Relaxed structures from a DFT study of the intrinsic stacking fault on (111) in a random zinc-blende InP0.25As0.75 alloy

They can include metastable forms and reference structures, such as a clean host or a free molecule. Learned potentials proposed many of the starting structures, and made any amorphous part.

The alloy (54 As, 72 In and 18 P atoms), relaxed in r2SCAN:
144
Lattice="12.8527 -7.4205 0 0 14.841 0 0 -2.4735 21.0079" pbc="T T T"
In 4.278 -2.406 0.424
In 2.173 1.206 0.401
In 6.384 1.268 0.411
In 10.709 1.287 0.427
In 4.345 4.916 0.411
In 0.009 4.961 0.427
In 2.165 8.662 0.429
In 6.43 8.652 0.423
In 10.702 -6.197 0.487
In 8.571 -2.441 0.463
In 8.563 4.87 0.452
In 12.798 4.909 0.483
As 2.117 1.213 3.039
As 4.305 4.94 3.049
P 8.593 4.937 3.033
P 10.697 -6.217 3.059
As 4.276 -2.455 3.065
As 8.582 -2.463 3.103
As 12.841 -2.475 3.065
As 6.438 1.245 3.062
As 10.711 1.273 3.073
P 12.813 4.952 3.056
As 6.452 8.645 3.058
As 2.144 8.677 3.066
In 8.619 -4.972 3.924
In 12.795 -4.985 3.89
In 2.073 -1.278 3.911
In 4.268 2.454 3.931
In 6.494 6.146 3.896
In 2.148 6.185 3.939
In 10.695 6.175 3.871
In 4.306 9.9 3.946
In 0.002 9.958 3.935
In 6.423 -1.232 4.007
In 10.724 -1.204 3.997
In 8.568 2.537 3.958
As 12.834 -4.939 6.53
P 8.569 2.449 6.531
As 6.446 6.161 6.535
As 10.693 6.16 6.521
As 8.566 -4.914 6.567
As 2.146 -1.26 6.553
P 6.456 -1.233 6.582
P 10.697 -1.207 6.568
As 4.305 2.446 6.563
As 12.84 2.465 6.58
As 2.121 6.192 6.579
As 4.296 9.917 6.587
In 12.843 -7.426 7.412
In 10.711 -3.637 7.411
In 4.334 -0.048 7.415
In 8.573 0.011 7.372
In 2.149 3.696 7.422
In 6.485 3.67 7.402
In 10.651 3.67 7.415
In 4.3 7.416 7.434
In 8.57 7.436 7.433
In 6.43 -3.65 7.483
In 12.79 -0.019 7.473
In 2.132 11.121 7.506
As 10.708 -3.671 10.048
As 0.009 -0.014 10.044
As 8.588 -0.002 10.023
As 6.437 3.703 10.038
P 6.401 -3.701 10.065
As 4.29 -0.045 10.058
P 12.843 0.018 10.052
As 2.128 3.727 10.059
As 10.72 3.681 10.058
As 4.276 7.45 10.073
As 8.549 7.434 10.07
P 2.16 11.116 10.074
In 10.717 -6.169 10.91
In 8.506 -2.488 10.907
In 12.85 -2.395 10.938
In 2.151 1.238 10.936
In 6.437 1.224 10.931
In 4.293 4.952 10.936
In 2.081 8.679 10.895
In 0.05 12.331 10.9
In 4.278 -2.537 10.957
In 10.751 1.196 10.975
In 8.575 4.94 10.955
In 6.417 8.725 10.962
P 4.291 -2.497 13.542
P 6.413 8.691 13.547
As 0.011 12.344 13.547
As 10.689 -6.181 13.55
As 8.537 -2.467 13.554
As 2.16 1.226 13.584
As 6.441 1.221 13.575
P 10.728 1.221 13.561
As 4.304 4.95 13.585
As 8.563 4.937 13.597
As 0.004 4.987 13.589
As 2.125 8.673 13.551
In 12.837 -7.432 14.431
In 6.374 -3.725 14.415
In 10.699 -3.701 14.426
In 4.307 -0.079 14.432
In 8.627 0.025 14.435
In 10.722 3.646 14.424
In 4.318 7.461 14.397
In 8.505 7.454 14.415
In 2.196 11.161 14.428
In 12.817 0.049 14.506
In 2.148 3.719 14.49
In 6.426 3.686 14.515
As 4.268 7.404 17.047
As 6.406 -3.702 17.065
As 10.738 -3.699 17.07
As -0.001 0.009 17.073
As 4.3 0.013 17.086
As 8.599 0.03 17.089
P 12.847 0.004 17.088
P 2.151 3.728 17.065
P 6.412 3.688 17.094
As 10.701 3.667 17.075
As 8.54 7.401 17.063
As 2.149 11.136 17.078
In 10.691 -6.189 17.947
In 8.573 -2.467 17.929
In 2.142 1.3 17.912
In 4.288 4.899 17.888
In 8.52 4.9 17.93
In 0.06 4.981 17.899
In 2.099 8.635 17.923
In 4.279 -2.46 18.019
In 10.77 1.202 18.025
In 6.445 1.277 17.988
In 12.835 4.943 17.951
In 6.403 8.658 17.953
As 4.296 4.926 20.532
As 0.004 4.973 20.543
As 10.703 -6.191 20.588
P 4.295 -2.453 20.583
As 8.555 -2.44 20.566
As 2.164 1.234 20.551
P 6.446 1.225 20.57
P 10.703 1.237 20.6
As 8.572 4.897 20.576
As 12.843 4.919 20.591
As 2.127 8.68 20.569
As 6.421 8.678 20.585

The alloy (54 As, 72 In and 18 P atoms), relaxed in r2SCAN:
144
Lattice="12.8527 -7.4205 0 0 14.841 0 2.1421 1.2368 21.0081" pbc="T T T"
In 12.863 -2.455 0.433
In 4.283 -2.402 0.42
In 2.177 1.208 0.393
In 6.378 1.27 0.406
In 10.717 1.291 0.429
In 4.346 4.913 0.416
In 8.568 4.867 0.448
In 2.163 8.658 0.438
In 6.429 8.656 0.423
In 8.568 -2.447 0.465
In 12.792 4.909 0.481
In 10.701 8.645 0.483
As 2.118 1.21 3.033
P 8.593 4.932 3.029
As 8.58 -2.468 3.105
As 12.84 -2.478 3.07
As 6.435 1.24 3.059
As 10.711 1.27 3.074
As 4.303 4.934 3.055
P 12.808 4.949 3.054
As 6.448 8.642 3.057
P 10.694 8.62 3.056
As 2.141 8.673 3.073
As 4.276 12.385 3.062
In 12.794 -4.99 3.887
In 4.267 2.449 3.935
In 12.853 2.536 3.938
In 6.494 6.143 3.893
In 2.147 6.182 3.946
In 10.692 6.173 3.87
In 4.304 9.9 3.944
In 8.616 9.865 3.924
In 2.07 13.561 3.906
In 6.422 -1.236 4.008
In 10.723 -1.206 3.999
In 8.566 2.533 3.956
As 12.837 -4.938 6.527
P 8.57 2.453 6.53
As 6.449 6.165 6.533
As 10.691 6.165 6.519
As 2.145 13.586 6.549
P 6.459 -1.234 6.584
P 10.702 -1.205 6.571
As 4.311 2.446 6.566
As 12.842 2.471 6.581
As 2.124 6.196 6.585
As 4.298 9.924 6.585
As 8.564 9.931 6.565
In 10.711 -3.639 7.405
In 4.335 -0.05 7.413
In 8.576 0.013 7.369
In 2.153 3.697 7.419
In 6.489 3.675 7.404
In 10.651 3.676 7.413
In 4.305 7.424 7.43
In 8.57 7.443 7.433
In 12.841 7.417 7.413
In 12.793 -0.012 7.479
In 2.133 11.126 7.505
In 6.429 11.191 7.494
As 10.7 -3.684 10.041
As 8.587 -0.004 10.018
As 6.44 3.708 10.04
As 12.852 7.401 10.046
As 4.286 -0.056 10.056
P 12.846 0.025 10.059
As 2.13 3.724 10.054
As 10.722 3.686 10.056
As 8.546 7.439 10.07
As 4.281 7.458 10.069
P 2.161 11.116 10.072
P 6.396 11.132 10.08
In 8.504 -2.491 10.901
In 12.842 -2.402 10.911
In 2.146 1.23 10.923
In 6.432 1.221 10.915
In 12.909 4.905 10.906
In 4.292 4.964 10.925
In 2.092 8.684 10.903
In 10.711 8.665 10.929
In 10.745 1.203 10.971
In 8.581 4.95 10.954
In 6.42 8.716 10.991
In 4.272 12.298 10.974
As 8.536 -2.472 13.546
As 12.843 -2.446 13.552
As 2.151 1.215 13.568
As 6.434 1.22 13.557
P 10.717 1.235 13.556
As 12.875 4.917 13.555
As 4.301 4.969 13.571
As 8.576 4.953 13.594
As 10.684 8.648 13.575
As 2.148 8.683 13.561
P 6.422 8.674 13.582
P 4.28 12.336 13.563
In 10.696 -3.704 14.426
In 4.302 -0.074 14.422
In 8.617 0.022 14.416
In 12.821 0.043 14.433
In 2.144 3.717 14.432
In 10.726 3.661 14.434
In 12.84 7.399 14.443
In 6.377 11.112 14.415
In 6.43 3.696 14.462
In 8.513 7.446 14.49
In 4.321 7.459 14.454
In 2.187 11.159 14.49
P 4.301 7.447 17.039
As 10.696 -3.733 17.071
As 4.283 -0.016 17.075
As 8.572 0.016 17.065
As 12.879 0.02 17.075
As 2.147 3.723 17.075
As 6.437 3.736 17.107
As 10.731 3.728 17.088
P 8.544 7.411 17.077
As 12.836 7.385 17.088
P 2.153 11.13 17.076
As 6.398 11.107 17.061
In 8.55 -2.473 17.932
In 2.126 1.233 17.95
In 4.281 5.027 17.914
In 6.425 8.606 17.903
In 10.653 8.612 17.937
In 2.212 8.692 17.891
In 12.84 -2.473 17.951
In 6.422 1.244 17.994
In 10.722 1.246 17.963
In 12.914 4.905 17.998
In 8.587 4.999 17.983
In 4.238 12.338 17.951
As 6.437 8.634 20.543
As 2.148 8.683 20.537
As 8.563 -2.452 20.57
As 12.848 -2.477 20.591
As 2.135 1.21 20.59
P 6.436 1.257 20.565
As 10.7 1.271 20.59
P 8.59 4.94 20.567
P 12.847 4.945 20.581
As 4.305 4.951 20.553
As 10.71 8.606 20.581
As 4.27 12.388 20.589

The alloy (54 As, 72 In and 18 P atoms), relaxed in r2SCAN:
144
Lattice="12.8527 -7.4205 0 0 14.841 0 -2.1421 1.2368 21.0079" pbc="T T T"
In 4.279 -2.403 0.416
In 2.176 1.206 0.394
In 6.383 1.268 0.4
In 10.708 1.293 0.425
In 4.344 4.917 0.417
In 8.568 4.867 0.45
In 0.005 4.959 0.435
In 2.17 8.661 0.431
In 6.425 8.651 0.432
In 8.572 -2.442 0.469
In 12.795 4.908 0.478
In 10.701 8.647 0.49
As 2.121 1.208 3.034
P 8.597 4.931 3.031
As 4.279 -2.456 3.059
As 8.585 -2.467 3.107
As 6.44 1.241 3.054
As 10.712 1.271 3.071
As -0.011 4.94 3.072
As 4.306 4.936 3.054
As 6.451 8.642 3.065
P 10.699 8.621 3.061
As 2.148 8.673 3.067
P -0.039 12.369 3.052
In 8.62 -4.975 3.926
In -0.054 2.43 3.891
In 4.271 2.449 3.93
In 6.498 6.141 3.896
In 2.148 6.183 3.942
In 10.696 6.172 3.87
In 4.305 9.902 3.947
In 0.005 9.955 3.933
In 2.074 13.559 3.908
In 6.425 -1.235 4.006
In 10.726 -1.204 4
In 8.568 2.532 3.958
As -0.019 2.482 6.53
P 8.565 2.452 6.531
As 6.446 6.164 6.535
As 10.687 6.164 6.52
As 8.564 -4.911 6.567
P 6.456 -1.231 6.583
P 10.697 -1.202 6.571
As 4.305 2.448 6.562
As 2.116 6.198 6.581
As -0.013 9.889 6.578
As 4.29 9.927 6.587
As 2.142 13.582 6.551
In 10.71 -3.636 7.406
In 4.331 -0.047 7.41
In 8.573 0.014 7.375
In 2.149 3.7 7.419
In 6.483 3.674 7.406
In 10.649 3.672 7.408
In 4.299 7.424 7.423
In 8.567 7.441 7.437
In -0.014 14.834 7.411
In 6.427 -3.65 7.485
In -0.065 7.408 7.481
In 2.126 11.125 7.515
As 10.708 -3.675 10.043
As 8.594 -0.001 10.027
As 6.44 3.705 10.041
As 0.004 14.821 10.044
As 4.289 -0.051 10.052
As 2.13 3.728 10.055
As 10.725 3.679 10.051
P -0.01 7.444 10.062
As 8.548 7.437 10.075
As 4.279 7.455 10.06
P 2.155 11.113 10.085
P 6.4 11.132 10.068
In 10.718 -6.17 10.917
In 8.505 -2.492 10.898
In 2.149 1.235 10.919
In 6.435 1.221 10.924
In 8.588 4.941 10.948
In -0.005 5.025 10.93
In 4.293 4.963 10.923
In 2.09 8.672 10.905
In 0.045 12.329 10.914
In 10.751 1.206 10.991
In 6.412 8.717 10.979
In 4.278 12.3 10.957
As 8.535 -2.476 13.541
P 4.292 12.34 13.54
As 2.154 1.226 13.564
As 6.437 1.22 13.566
P 10.728 1.24 13.582
As 8.581 4.941 13.588
As 0 4.982 13.577
As 4.301 4.968 13.569
As 2.145 8.66 13.562
P 6.407 8.675 13.568
As 10.691 8.657 13.559
As 0.001 12.346 13.564
In 10.696 -3.7 14.425
In 4.294 -0.076 14.413
In 8.623 0.015 14.415
In 8.509 7.449 14.427
In 6.376 11.107 14.412
In 2.191 11.154 14.415
In -0.009 14.836 14.444
In 2.155 3.719 14.457
In 6.428 3.703 14.461
In 10.716 3.662 14.487
In 4.323 7.449 14.472
In -0.03 7.465 14.488
As 10.715 -3.695 17.069
As 4.275 -0.006 17.063
As 8.61 0.013 17.062
As 2.154 3.741 17.104
As 6.44 3.732 17.107
P 10.711 3.693 17.076
P 0.006 7.449 17.063
P 4.279 7.412 17.064
As 8.543 7.395 17.076
As 2.131 11.114 17.061
As 6.404 11.104 17.061
As -0.01 14.838 17.09
In 8.553 -2.477 17.942
In 6.436 1.232 17.932
In 10.774 1.267 17.922
In -0.005 5.024 17.919
In 2.153 8.607 17.882
In -0.048 12.335 17.926
In 2.138 1.247 17.994
In 8.628 4.911 17.992
In 4.3 5.007 17.99
In 6.37 8.615 17.952
In 10.682 8.662 17.953
In 4.271 12.361 17.961
As 2.155 8.633 20.527
As 4.282 -2.455 20.591
As 8.559 -2.479 20.584
P 2.153 1.258 20.564
As 6.416 1.267 20.568
As 10.714 1.262 20.559
As 0.019 4.949 20.557
P 4.303 4.943 20.571
P 8.563 4.949 20.577
As 6.425 8.609 20.592
As 10.698 8.632 20.592
As -0.016 12.387 20.571

The alloy (54 As, 72 In and 18 P atoms), relaxed in r2SCAN:
144
Lattice="12.8527 -7.4205 0 0 14.841 0 2.1421 1.2368 21.0082" pbc="T T T"
In 12.866 -2.457 0.439
In 4.293 -2.404 0.424
In 8.583 -2.441 0.45
In 2.178 1.204 0.392
In 6.377 1.267 0.405
In 10.707 1.29 0.447
In 4.334 4.912 0.424
In 8.554 4.867 0.441
In 2.152 8.653 0.431
In 6.434 8.662 0.428
In 12.785 4.902 0.474
In 10.714 8.653 0.49
As 2.121 1.21 3.033
P 8.589 4.934 3.026
P 12.808 4.948 3.048
As 8.587 -2.465 3.092
As 12.845 -2.479 3.075
As 6.438 1.241 3.058
As 10.708 1.274 3.087
As 4.302 4.936 3.06
As 6.452 8.646 3.062
P 10.703 8.626 3.061
As 2.137 8.672 3.069
As 4.282 12.385 3.064
In 12.801 -4.989 3.897
In 4.269 2.449 3.934
In 12.854 2.539 3.941
In 6.493 6.145 3.896
In 10.691 6.174 3.863
In 4.302 9.899 3.942
In 8.622 9.87 3.922
In 2.07 13.558 3.901
In 6.43 -1.236 4.005
In 10.725 -1.207 3.999
In 8.562 2.538 3.962
In 2.147 6.184 3.951
As 12.836 -4.941 6.537
P 8.561 2.453 6.535
As 6.443 6.164 6.536
As 10.688 6.163 6.515
As 2.142 13.578 6.545
P 6.459 -1.235 6.58
P 10.696 -1.208 6.57
As 4.307 2.445 6.564
As 12.837 2.47 6.584
As 2.118 6.194 6.589
As 4.291 9.921 6.585
As 8.565 9.931 6.563
In 10.711 -3.639 7.412
In 4.332 -0.052 7.404
In 8.573 0.012 7.373
In 2.152 3.695 7.425
In 6.481 3.676 7.413
In 10.645 3.675 7.412
In 4.298 7.422 7.435
In 8.569 7.441 7.429
In 12.841 7.41 7.412
In 12.786 -0.015 7.476
In 2.128 11.122 7.511
In 6.428 11.188 7.483
As 10.709 -3.676 10.049
As 4.293 -0.054 10.045
As 8.593 -0.001 10.024
As 12.865 7.397 10.046
P 12.837 0.024 10.056
As 2.139 3.726 10.062
As 6.437 3.713 10.051
As 10.718 3.687 10.055
As 8.555 7.445 10.066
As 4.278 7.462 10.074
P 2.16 11.113 10.08
P 6.402 11.132 10.068
In 8.504 -2.49 10.896
In 12.854 -2.397 10.916
In 2.158 1.23 10.919
In 6.434 1.222 10.911
In 12.903 4.901 10.904
In 4.291 4.972 10.939
In 8.581 4.957 10.948
In 2.078 8.675 10.9
In 10.727 8.668 10.913
In 10.747 1.209 10.978
In 6.423 8.718 10.974
In 4.282 12.301 10.952
As 8.543 -2.471 13.535
As 6.438 1.219 13.544
As 12.863 4.911 13.546
As 2.127 8.673 13.55
As 10.698 8.657 13.547
P 4.287 12.338 13.529
As 12.851 -2.445 13.553
As 2.161 1.209 13.556
P 10.717 1.242 13.559
As 4.3 4.973 13.582
As 8.563 4.953 13.581
P 6.417 8.674 13.554
In 12.855 -4.945 14.415
In 6.365 -1.27 14.407
In 10.691 -1.186 14.405
In 8.606 2.445 14.422
In 4.303 2.477 14.442
In 10.731 6.177 14.442
In 4.315 9.914 14.385
In 8.523 9.879 14.409
In 2.188 13.541 14.413
In 12.809 2.444 14.483
In 2.144 6.202 14.481
In 6.435 6.254 14.474
As 10.736 -1.212 17.049
As 4.27 9.87 17.033
As 12.866 -4.931 17.057
As 6.411 -1.235 17.058
As 4.289 2.499 17.086
As 8.574 2.493 17.072
P 12.848 2.467 17.067
P 2.151 6.205 17.059
P 6.422 6.195 17.06
As 10.71 6.157 17.094
As 8.564 9.877 17.055
As 2.128 13.567 17.064
In 8.58 -2.468 17.924
In 12.911 -2.441 17.921
In 2.142 1.219 17.945
In 10.75 1.274 17.935
In 4.283 5.022 17.895
In 2.091 8.638 17.886
In 6.415 8.611 17.919
In 6.435 1.242 17.986
In 12.848 4.877 17.994
In 8.512 4.981 17.975
In 10.728 8.653 17.953
In 4.28 12.344 17.961
As 4.303 4.945 20.545
As 2.127 8.679 20.541
As 12.862 -2.475 20.573
As 8.574 -2.449 20.569
As 2.135 1.204 20.592
P 6.439 1.253 20.565
As 10.702 1.278 20.575
P 8.569 4.936 20.566
P 12.831 4.938 20.584
As 6.437 8.636 20.561
As 10.722 8.616 20.6
As 4.275 12.388 20.602

The alloy (54 As, 72 In and 18 P atoms), relaxed in r2SCAN:
144
Lattice="12.8527 -7.4205 0 0 14.841 0 -2.1421 1.2368 21.0082" pbc="T T T"
In 4.282 -2.41 0.419
In 2.181 1.2 0.402
In 6.38 1.269 0.396
In 10.698 1.302 0.425
In 4.343 4.922 0.412
In 0.015 4.959 0.433
In 6.425 8.652 0.426
In 8.579 -2.442 0.462
In 8.55 4.874 0.467
In 12.785 4.904 0.458
In 10.706 8.648 0.494
In 2.165 8.664 0.45
As 2.12 1.207 3.041
P 8.587 4.936 3.044
P -0.044 12.367 3.037
As 4.278 -2.457 3.061
As 8.585 -2.465 3.101
As 6.437 1.244 3.051
As 10.705 1.278 3.071
As -0.009 4.94 3.071
As 4.305 4.94 3.051
As 6.449 8.643 3.061
P 10.7 8.623 3.064
As 2.142 8.676 3.082
In 8.619 -4.973 3.922
In -0.053 2.431 3.897
In 4.27 2.453 3.929
In 6.49 6.147 3.905
In 2.148 6.183 3.946
In 10.696 6.172 3.867
In 4.306 9.902 3.95
In -0.003 9.96 3.937
In 2.068 13.555 3.903
In 6.425 -1.233 4.002
In 10.726 -1.201 3.993
In 8.562 2.535 3.964
As -0.012 2.479 6.536
P 8.566 2.452 6.536
As 6.447 6.164 6.543
As 10.695 6.162 6.517
As 2.146 13.577 6.547
As 8.57 -4.91 6.563
P 6.461 -1.235 6.577
P 10.7 -1.205 6.566
As 4.31 2.446 6.56
As 2.122 6.194 6.585
As -0.014 9.889 6.581
As 4.296 9.922 6.59
In 10.716 -3.636 7.407
In 4.335 -0.051 7.403
In 8.575 0.011 7.372
In 2.156 3.697 7.424
In 6.484 3.674 7.411
In 10.649 3.674 7.415
In 4.301 7.423 7.435
In 8.574 7.442 7.429
In -0.008 14.831 7.414
In 6.432 -3.652 7.485
In -0.062 7.405 7.475
In 2.129 11.12 7.511
As 10.709 -3.673 10.045
As 4.289 -0.054 10.045
As 8.585 -0.001 10.023
As 6.431 3.71 10.048
As 0.008 14.817 10.048
As 2.134 3.728 10.061
As 10.713 3.688 10.059
P -0.018 7.442 10.056
As 8.553 7.447 10.066
As 4.274 7.462 10.073
P 2.154 11.111 10.081
P 6.399 11.131 10.069
In 10.725 -6.168 10.913
In 8.504 -2.492 10.892
In 2.155 1.232 10.916
In 6.428 1.222 10.918
In 0 5.023 10.926
In 4.289 4.972 10.935
In 8.573 4.959 10.944
In 2.076 8.673 10.902
In 0.047 12.322 10.91
In 4.276 12.299 10.949
In 10.742 1.206 10.972
In 6.42 8.715 10.975
As 10.701 -6.178 13.548
As 8.55 -2.476 13.528
P 4.287 12.334 13.525
As 2.162 1.214 13.552
As 6.435 1.223 13.553
P 10.717 1.237 13.551
As 0.003 4.974 13.566
As 4.303 4.975 13.578
As 8.554 4.957 13.576
As 2.133 8.666 13.552
P 6.417 8.668 13.556
As 0.014 12.334 13.553
In 6.37 -1.277 14.391
In 10.69 -1.188 14.409
In 0.006 2.472 14.429
In 4.296 2.486 14.448
In 8.613 2.45 14.412
In 10.723 6.18 14.428
In 4.319 9.912 14.388
In 8.519 9.876 14.408
In 2.196 13.552 14.411
In 2.154 6.196 14.494
In 6.428 6.251 14.491
In -0.043 9.856 14.468
As 6.42 -1.245 17.038
P -0.004 9.873 17.048
As 4.279 9.865 17.038
As 10.729 -1.216 17.054
As 0.017 2.48 17.074
As 4.28 2.515 17.093
As 8.584 2.503 17.061
P 2.168 6.196 17.074
P 6.41 6.191 17.083
As 10.695 6.161 17.076
As 8.554 9.872 17.054
As 2.142 13.584 17.062
In 8.575 -2.479 17.935
In 6.436 1.241 17.924
In 10.749 1.274 17.935
In 0.061 4.983 17.911
In 2.094 8.636 17.878
In 10.714 8.651 17.948
In -0.007 12.298 17.92
In 4.291 12.343 17.949
In 2.153 1.227 17.989
In 4.288 5.019 17.969
In 8.505 4.985 17.985
In 6.418 8.605 17.95
As 2.145 8.643 20.531
As 4.288 -2.456 20.587
As 8.57 -2.48 20.584
P 2.153 1.25 20.567
As 6.414 1.269 20.567
As 10.71 1.268 20.577
As 0.029 4.939 20.558
P 4.298 4.944 20.562
P 8.531 4.96 20.577
As 6.432 8.609 20.598
As 10.703 8.633 20.594
As -0.013 12.382 20.572

The alloy (54 As, 72 In and 18 P atoms), relaxed in r2SCAN:
144
Lattice="12.8527 -7.4205 0 0 14.841 0 0 -2.4735 21.0078" pbc="T T T"
In 4.28 -2.417 0.415
In 2.173 1.186 0.408
In 6.382 1.257 0.418
In 10.708 1.296 0.426
In 4.343 4.921 0.397
In 0.014 4.96 0.434
In 2.164 8.672 0.435
In 6.429 8.661 0.443
In 10.704 -6.2 0.479
In 8.574 -2.444 0.454
In 8.558 4.881 0.452
In 12.797 4.907 0.488
As 2.117 1.202 3.045
As 4.304 4.942 3.04
P 8.591 4.939 3.033
P 10.702 -6.221 3.052
As 4.278 -2.461 3.058
As 8.583 -2.467 3.095
As 12.843 -2.48 3.071
As 6.438 1.238 3.067
As 10.707 1.274 3.072
P 12.813 4.948 3.058
As 6.452 8.645 3.073
As 2.142 8.678 3.071
In 8.625 -4.973 3.922
In 12.796 -4.99 3.894
In 2.075 -1.287 3.914
In 4.267 2.456 3.926
In 6.491 6.143 3.901
In 2.149 6.185 3.941
In 10.695 6.175 3.87
In -0.001 9.956 3.94
In 6.424 -1.24 4.005
In 10.724 -1.204 3.992
In 8.565 2.539 3.959
In 4.303 9.9 3.952
As 12.836 -4.938 6.535
P 8.565 2.457 6.534
As 6.444 6.167 6.539
As 10.692 6.167 6.52
As 8.569 -4.908 6.564
As 2.146 -1.26 6.554
P 6.459 -1.233 6.58
P 10.698 -1.202 6.564
As 4.307 2.452 6.559
As 12.838 2.472 6.583
As 2.12 6.197 6.581
As 4.294 9.925 6.592
In 12.844 -7.427 7.416
In 10.712 -3.633 7.41
In 4.335 -0.046 7.405
In 8.574 0.015 7.368
In 2.152 3.699 7.423
In 6.482 3.677 7.411
In 10.648 3.678 7.414
In 4.298 7.424 7.435
In 8.569 7.443 7.432
In 6.433 -3.65 7.485
In 12.79 -0.013 7.473
In 2.129 11.123 7.514
As 10.706 -3.675 10.046
As 4.292 -0.056 10.047
As 0.01 -0.029 10.05
As 8.59 -0.006 10.019
As 6.432 3.705 10.048
P 6.404 -3.71 10.069
P 12.838 0.02 10.054
As 2.132 3.722 10.061
As 10.716 3.684 10.057
As 8.55 7.439 10.069
As 4.274 7.457 10.074
P 2.159 11.109 10.082
In 10.724 -6.173 10.905
In 4.282 -2.543 10.949
In 8.504 -2.49 10.903
In 12.851 -2.399 10.921
In 2.156 1.228 10.921
In 6.435 1.216 10.913
In 8.576 4.949 10.949
In 4.288 4.966 10.935
In 2.077 8.672 10.902
In 0.05 12.317 10.911
In 10.745 1.204 10.969
In 6.418 8.716 10.972
As 10.698 -6.175 13.537
P 4.291 -2.504 13.526
As 8.544 -2.465 13.542
As 6.442 1.216 13.547
P 10.716 1.238 13.549
As 12.847 -2.439 13.559
As 2.163 1.21 13.559
As 8.559 4.947 13.583
As 4.298 4.974 13.577
As 2.128 8.677 13.553
P 6.412 8.68 13.552
As 0.016 12.326 13.554
In 8.521 -4.96 14.403
In 2.198 -1.3 14.415
In 6.361 -1.271 14.417
In 10.689 -1.178 14.421
In 8.613 2.435 14.427
In 0.003 2.478 14.414
In 4.31 2.479 14.438
In 10.731 6.184 14.417
In 4.314 9.92 14.397
In 12.8 2.43 14.485
In 2.145 6.205 14.48
In 6.431 6.259 14.464
As 8.56 -4.964 17.047
P 6.415 6.204 17.047
As 4.267 9.877 17.049
As 2.145 -1.277 17.066
As 6.405 -1.237 17.07
As 10.73 -1.196 17.069
P 12.831 2.441 17.069
As 0.013 2.492 17.056
As 4.304 2.501 17.081
As 8.584 2.475 17.081
P 2.154 6.211 17.056
As 10.708 6.166 17.06
In 10.722 -6.188 17.941
In 8.577 -2.472 17.923
In 2.152 1.225 17.928
In 12.842 4.867 17.926
In 0.059 4.988 17.91
In 4.285 5.024 17.887
In 8.51 4.979 17.919
In 2.086 8.641 17.897
In 6.417 8.615 17.927
In 4.287 -2.499 18.008
In 6.44 1.239 18.003
In 10.745 1.275 18.019
As 4.297 4.946 20.536
As 10.712 -6.191 20.588
P 4.296 -2.463 20.581
As 8.558 -2.439 20.567
As 2.164 1.215 20.57
P 6.445 1.216 20.586
P 10.697 1.25 20.601
As 8.562 4.91 20.575
As 12.843 4.908 20.578
As 0.004 4.976 20.559
As 2.121 8.683 20.555
As 6.426 8.673 20.57
